Relaxed surfaces of NiS6Sc7 (R-3)

Miller indices refer to the conventional cell with roughly a = 9.8 Å, c = 9.0 Å. A slab's termination, or an adsorbate's site, needn't be the most stable one. Unless it was free, the lattice is the bulk crystal's, which may come from another functional.

A (3-2-12) slab (3 Ni, 18 S and 21 Sc atoms), relaxed in RPBE:
42
Lattice="8.3599 0 0 1.6559 11.6919 0 0 0 20.3817" pbc="T T F"
S 2.528 0.842 7.408
S 7.505 2.548 7.39
S 4.166 4.156 7.443
S 0.852 5.849 7.428
S 2.495 9.167 7.377
S 7.488 10.857 7.362
Ni 5.845 7.506 7.615
Sc 5.029 1.653 7.732
Sc 1.647 3.349 7.75
Sc 6.678 5.066 7.679
Sc 3.376 6.7 7.669
Sc 8.337 8.349 7.675
Sc 5.004 9.992 7.671
Sc 8.351 0.001 7.793
Sc 5.852 7.514 10.144
Ni 0 0 10.191
Sc 2.417 0.803 10.2
S 4.956 1.658 10.204
Sc 7.539 2.416 10.188
S 1.654 3.362 10.211
Sc 4.164 4.178 10.238
S 6.705 4.963 10.194
Sc 0.828 5.846 10.191
S 3.311 6.728 10.187
S 8.362 8.33 10.17
Sc 2.477 9.276 10.194
S 5.06 10.034 10.177
Sc 7.599 10.889 10.181
Sc 8.369 8.343 12.632
Sc 4.987 10.039 12.65
Sc 1.665 11.691 12.588
Sc 5.012 1.7 12.711
Sc 1.679 3.343 12.707
Sc 6.64 4.992 12.713
Sc 3.338 6.625 12.703
Ni 4.171 4.186 12.767
S 5.85 7.536 12.938
S 2.528 0.835 13.02
S 7.521 2.525 13.004
S 9.164 5.843 12.954
S 2.51 9.144 12.991
S 7.488 10.85 12.973

A (3-2-12) slab with H added as an adsorbate (1 H, 3 Ni, 18 S and 21 Sc atoms), relaxed in RPBE with the first 28 atoms held:
43
Lattice="8.3599 0 0 1.6559 11.6919 0 0 0 20.3817" pbc="T T F"
S 7.505 2.548 6.14
S 2.495 9.167 6.127
S 7.488 10.857 6.112
S 2.528 0.842 6.158
S 4.166 4.156 6.193
S 0.852 5.849 6.178
Sc 6.678 5.066 6.429
Sc 3.376 6.7 6.419
Ni 5.845 7.506 6.365
Sc 8.337 8.349 6.425
Sc 5.004 9.992 6.421
Sc 8.351 0.001 6.543
Sc 5.029 1.653 6.482
Sc 1.647 3.349 6.5
Ni 0 0 8.941
Sc 7.539 2.416 8.938
S 6.705 4.963 8.944
Sc 0.828 5.846 8.941
S 3.311 6.728 8.937
Sc 5.852 7.514 8.894
S 8.362 8.33 8.92
Sc 2.477 9.276 8.944
S 5.06 10.034 8.927
Sc 7.599 10.889 8.931
Sc 2.417 0.803 8.95
S 4.956 1.658 8.954
S 1.654 3.362 8.961
Sc 4.164 4.178 8.988
Sc 0.022 0.002 11.342
Sc 5.024 1.729 11.449
Sc 6.592 4.958 11.449
Sc 8.34 8.373 11.375
Sc 4.983 10.043 11.398
Sc 1.712 3.409 11.484
Sc 3.303 6.583 11.477
Ni 4.166 4.185 11.592
S 7.548 2.522 11.749
S 9.08 5.883 11.665
S 5.826 7.53 11.673
S 2.506 9.135 11.737
S 7.489 10.859 11.733
S 2.536 0.851 11.766
H 3.089 4.701 12.669

A (3-2-12) slab with H added as an adsorbate (1 H, 3 Ni, 18 S and 21 Sc atoms), relaxed in RPBE with the first 28 atoms held:
43
Lattice="8.3599 0 0 1.6559 11.6919 0 0 0 20.3817" pbc="T T F"
S 7.505 2.548 6.14
S 2.495 9.167 6.127
S 7.488 10.857 6.112
S 2.528 0.842 6.158
S 4.166 4.156 6.193
S 0.852 5.849 6.178
Sc 6.678 5.066 6.429
Sc 3.376 6.7 6.419
Ni 5.845 7.506 6.365
Sc 8.337 8.349 6.425
Sc 5.004 9.992 6.421
Sc 8.351 0.001 6.543
Sc 5.029 1.653 6.482
Sc 1.647 3.349 6.5
Ni 0 0 8.941
Sc 7.539 2.416 8.938
S 6.705 4.963 8.944
Sc 0.828 5.846 8.941
S 3.311 6.728 8.937
Sc 5.852 7.514 8.894
S 8.362 8.33 8.92
Sc 2.477 9.276 8.944
S 5.06 10.034 8.927
Sc 7.599 10.889 8.931
Sc 2.417 0.803 8.95
S 4.956 1.658 8.954
S 1.654 3.362 8.961
Sc 4.164 4.178 8.988
Sc 9.994 11.686 11.332
Sc 3.364 6.612 11.443
Sc 8.379 8.34 11.379
Sc 4.988 10.013 11.391
Sc 4.947 1.756 11.492
Sc 1.726 3.329 11.483
Sc 6.63 5.003 11.45
Ni 4.172 4.196 11.585
S 2.484 0.757 11.721
S 7.514 2.53 11.745
S 9.178 5.836 11.696
S 5.866 7.539 11.7
S 2.511 9.137 11.727
S 7.474 10.862 11.722
H 3.62 3.159 12.667

A (3-2-12) slab with N added as an adsorbate (1 N, 3 Ni, 18 S and 21 Sc atoms), relaxed in RPBE with the first 28 atoms held:
43
Lattice="8.3599 0 0 1.6559 11.6919 0 0 0 20.3817" pbc="T T F"
S 7.505 2.548 6.14
S 2.495 9.167 6.127
S 7.488 10.857 6.112
S 2.528 0.842 6.158
S 4.166 4.156 6.193
S 0.852 5.849 6.178
Sc 6.678 5.066 6.429
Sc 3.376 6.7 6.419
Ni 5.845 7.506 6.365
Sc 8.337 8.349 6.425
Sc 5.004 9.992 6.421
Sc 8.351 0.001 6.543
Sc 5.029 1.653 6.482
Sc 1.647 3.349 6.5
Ni 0 0 8.941
Sc 7.539 2.416 8.938
S 6.705 4.963 8.944
Sc 0.828 5.846 8.941
S 3.311 6.728 8.937
Sc 5.852 7.514 8.894
S 8.362 8.33 8.92
Sc 2.477 9.276 8.944
S 5.06 10.034 8.927
Sc 7.599 10.889 8.931
Sc 2.417 0.803 8.95
S 4.956 1.658 8.954
S 1.654 3.362 8.961
Sc 4.164 4.178 8.988
Sc 0.012 0.038 11.347
Sc 4.987 1.647 11.431
Sc 1.608 3.326 11.431
Sc 8.467 8.41 11.366
Sc 4.991 10.142 11.391
Ni 4.034 3.941 11.551
Sc 6.553 5.12 11.607
Sc 3.503 6.655 11.6
S 5.981 7.755 11.564
S 7.463 2.55 11.741
S 0.853 5.888 11.711
S 7.514 10.873 11.724
S 2.488 0.851 11.805
S 2.568 9.196 11.777
N 4.729 5.292 12.451
